Relaxed crystal structures

TbTiVN4 (P4/nmm), relaxed in r2SCAN:
{"group": "P4/nmm", "origin": 2, "cell": {"a": 4, "c": 9.88}, "sites": [["Tb", "2c", 0.25, 0.25, 0.3597], ["Ti", "2c", 0.25, 0.25, 0.7769], ["V", "2a", 0.75, 0.25, 0], ["N", "2c", 0.25, 0.25, 0.5889], ["N", "2c", 0.25, 0.25, 0.9987], ["N", "4f", 0.75, 0.25, 0.1964]]}

TbTiVN4 (Pnma), relaxed in r2SCAN:
{"group": "Pnma", "cell": {"a": 9.219, "b": 3.032, "c": 10.809}, "sites": [["Tb", "4c", 0.7541, 0.25, 0.6603], ["V", "4c", 0.4366, 0.25, 0.1078], ["Ti", "4c", 0.4205, 0.25, 0.5977], ["N", "4c", 0.2099, 0.25, 0.1607], ["N", "4c", 0.1138, 0.25, 0.4697], ["N", "4c", 0.5285, 0.25, 0.7953], ["N", "4c", 0.4202, 0.25, 0.4217]]}

TbTiVN4 (Pnma), relaxed in r2SCAN:
{"group": "Pbnm", "cell": {"a": 5.095, "b": 11.143, "c": 6.332}, "sites": [["Ti", "4a", 0, 0, 0], ["Tb", "4c", 0.9771, 0.2731, 0.25], ["V", "4c", 0.4147, 0.0791, 0.25], ["N", "4c", 0.7738, 0.0757, 0.25], ["N", "4c", 0.27, 0.44, 0.25], ["N", "8d", 0.2494, 0.1456, 0.0333]]}

TbTiVN4 (Pnma), relaxed in r2SCAN:
{"group": "Pbnm", "cell": {"a": 5.163, "b": 11.25, "c": 5.828}, "sites": [["V", "4a", 0, 0, 0], ["Tb", "4c", 1.0677, 0.2571, 0.25], ["Ti", "4c", 0.4826, 0.0316, 0.25], ["N", "4c", 0.8335, 0.0912, 0.25], ["N", "4c", 0.3327, 0.4175, 0.25], ["N", "8d", 0.3134, 0.111, 0.0008]]}

TbTiVN4 (P4122), relaxed in r2SCAN:
{"group": "P4_122", "cell": {"a": 6.292, "c": 8.686}, "sites": [["Tb", "4a", 0, 0.2691, 0], ["Ti", "4b", 0.5, 0.2957, 0], ["V", "4c", 0.2499, 0.2499, 0.375], ["N", "8d", 0.0088, 0.2673, 0.2737], ["N", "8d", 0.4946, 0.276, 0.2336]]}

TbTiVN4 (R3m), relaxed in r2SCAN:
{"group": "R3m", "cell": {"a": 3.423, "c": 25.869}, "sites": [["Tb", "3a", 0, 0, 0], ["Ti", "3a", 0, 0, 0.2211], ["V", "3a", 0, 0, 0.7867], ["N", "3a", 0, 0, 0.2927], ["N", "3a", 0, 0, 0.7222], ["N", "3a", 0, 0, 0.1322], ["N", "3a", 0, 0, 0.8759]]}

TbTiVN4 (Pna21), relaxed in r2SCAN:
{"group": "Pna2_1", "cell": {"a": 11.072, "b": 5.167, "c": 6.414}, "sites": [["Tb", "4a", 0.2207, 0.0307, 0], ["Ti", "4a", 0.0087, 0.5406, 0.273], ["V", "4a", 0.0836, 0.1045, 0.4882], ["N", "4a", 0.0574, 0.7232, 0.9905], ["N", "4a", 0.0834, 0.7495, 0.4722], ["N", "4a", 0.1475, 0.2577, 0.7102], ["N", "4a", 0.1494, 0.274, 0.2784]]}

TbTiVN4 (P212121), relaxed in r2SCAN:
{"group": "P2_12_12_1", "cell": {"a": 9.803, "b": 5.883, "c": 6.233}, "sites": [["Tb", "4a", 0.4297, 0.0037, 0.7687], ["Ti", "4a", 0.2683, 0.6075, 0.0657], ["V", "4a", 0.3632, 0.1899, 0.2334], ["N", "4a", 0.3021, 0.6575, 0.7589], ["N", "4a", 0.3154, 0.9044, 0.1742], ["N", "4a", 0.4129, 0.2941, 0.5062], ["N", "4a", 0.4266, 0.3276, 0.0093]]}

TbTiVN4 (P212121), relaxed in r2SCAN:
{"group": "P2_12_12_1", "cell": {"a": 11.064, "b": 5.163, "c": 6.417}, "sites": [["Tb", "4a", 0.4708, 0.0315, -0.0044], ["Ti", "4a", 0.2593, 0.5399, 0.2728], ["V", "4a", 0.3336, 0.1042, 0.4879], ["N", "4a", 0.3074, 0.7235, 0.9912], ["N", "4a", 0.3327, 0.7489, 0.474], ["N", "4a", 0.3982, 0.258, 0.7096], ["N", "4a", 0.3989, 0.2738, 0.278]]}

TbTiVN4 (P21/c), relaxed in r2SCAN:
{"group": "P2_1/n", "cell": {"a": 5.441, "b": 7.285, "c": 9.096, "beta": 92.3}, "sites": [["Ti", "4e", 0.2728, 0.2577, 0.5743], ["Tb", "4e", 0.2659, -0.0003, 0.2791], ["V", "4e", 0.2306, 0.7685, 0.5794], ["N", "4e", 0.2663, 0.0058, 0.5464], ["N", "4e", 0.0445, 0.7589, 0.7408], ["N", "4e", 0.5411, 0.682, 0.5992], ["N", "4e", 0.074, 0.684, 0.4155]]}

TbTiVN4 (Cmc21), relaxed in r2SCAN:
{"group": "Cmc2_1", "cell": {"a": 3.001, "b": 9.819, "c": 10.209}, "sites": [["Tb", "4a", 0, 0.3821, 0.25], ["V", "4a", 0, 0.1229, 0.0796], ["Ti", "4a", 0, 0.1416, 0.4436], ["N", "4a", 0, 0.0666, 0.2396], ["N", "4a", 0, 0.5007, 0.0051], ["N", "4a", 0, 0.2407, 0.6116], ["N", "4a", 0, 0.237, 0.8899]]}

LaTiVN4 (Pna21), relaxed in r2SCAN:
{"group": "Pna2_1", "cell": {"a": 11.451, "b": 5.291, "c": 6.693}, "sites": [["La", "4a", 0.2138, 0.0498, 0], ["Ti", "4a", 0.0137, 0.5618, 0.2709], ["V", "4a", 0.0813, 0.1326, 0.4776], ["N", "4a", 0.0542, 0.6999, 0.9837], ["N", "4a", 0.0827, 0.7873, 0.4438], ["N", "4a", 0.1417, 0.2683, 0.697], ["N", "4a", 0.1469, 0.3043, 0.2819]]}

LaTiVN4 (P21/c), relaxed in r2SCAN:
{"group": "P2_1/n", "cell": {"a": 5.473, "b": 7.864, "c": 9.249, "beta": 89.67}, "sites": [["Ti", "4e", 0.2633, 0.2331, 0.5791], ["La", "4e", 0.2462, -0.0018, 0.2697], ["V", "4e", 0.2363, 0.7742, 0.5791], ["N", "4e", 0.2507, -0.0028, 0.5567], ["N", "4e", 0.0602, 0.7493, 0.7431], ["N", "4e", 0.5494, 0.7002, 0.5881], ["N", "4e", 0.0758, 0.701, 0.4207]]}

TbTiVN4 (Pna21), relaxed in r2SCAN:
{"group": "Pna2_1", "cell": {"a": 10.134, "b": 5.208, "c": 7.06}, "sites": [["Ti", "4a", 0.226, -0.0153, 0.02], ["Tb", "4a", 0.0182, 0.5092, 0.1981], ["V", "4a", 0.1022, 0.0479, 0.4497], ["N", "4a", 0.0575, 0.8072, 0.9484], ["N", "4a", 0.1109, 0.7032, 0.4635], ["N", "4a", 0.1816, 0.2234, 0.6429], ["N", "4a", 0.1716, 0.18, 0.2393]]}

TbTiVN4 (Pna21), relaxed in r2SCAN+rVV10:
{"group": "Pna2_1", "cell": {"a": 11.029, "b": 5.151, "c": 6.391}, "sites": [["Tb", "4a", 0.2211, 0.0304, 0], ["Ti", "4a", 0.0077, 0.5375, 0.2722], ["V", "4a", 0.0833, 0.102, 0.489], ["N", "4a", 0.058, 0.724, 0.9908], ["N", "4a", 0.0822, 0.7464, 0.475], ["N", "4a", 0.1479, 0.2572, 0.7106], ["N", "4a", 0.1493, 0.272, 0.2784]]}

TbTiVN4 (P-1), relaxed in r2SCAN:
{"group": "P-1", "cell": {"a": 6.426, "b": 7.32, "c": 8.472, "alpha": 80.18, "beta": 83.68, "gamma": 77.46}, "sites": [["Tb", "2i", 0.0697, 0.2415, 0.0139], ["Tb", "2i", 0.221, 0.5776, 0.5999], ["Ti", "2i", 0.1292, 0.0667, 0.5942], ["Ti", "2i", 0.3765, 0.8259, 0.2505], ["V", "2i", 0.2562, 0.4003, 0.2781], ["V", "2i", 0.3539, 0.8933, 0.8657], ["N", "2i", 0.0281, 0.5003, 0.1786], ["N", "2i", 0.1536, 0.3134, 0.4727], ["N", "2i", 0.1735, 0.9028, 0.4291], ["N", "2i", 0.1829, 0.8195, 0.7574], ["N", "2i", 0.2193, 0.8878, 0.0654], ["N", "2i", 0.3224, 0.1363, 0.7727], ["N", "2i", 0.3691, 0.2074, 0.1623], ["N", "2i", 0.4203, 0.5627, 0.3222]]}

TbTiVN4 (P-1), relaxed in r2SCAN+rVV10:
{"group": "P-1", "cell": {"a": 6.419, "b": 7.279, "c": 8.453, "alpha": 80.07, "beta": 83.5, "gamma": 77.41}, "sites": [["Tb", "2i", 0.07, 0.2416, 0.014], ["Tb", "2i", 0.2213, 0.5759, 0.6003], ["Ti", "2i", 0.1281, 0.0668, 0.5953], ["Ti", "2i", 0.3771, 0.8275, 0.2504], ["V", "2i", 0.2577, 0.3991, 0.2782], ["V", "2i", 0.353, 0.8935, 0.8661], ["N", "2i", 0.0301, 0.4998, 0.1782], ["N", "2i", 0.1534, 0.3138, 0.4732], ["N", "2i", 0.1744, 0.9026, 0.4297], ["N", "2i", 0.183, 0.8183, 0.7577], ["N", "2i", 0.2179, 0.8872, 0.0662], ["N", "2i", 0.3195, 0.1381, 0.7734], ["N", "2i", 0.3687, 0.2025, 0.1639], ["N", "2i", 0.4216, 0.5622, 0.3219]]}
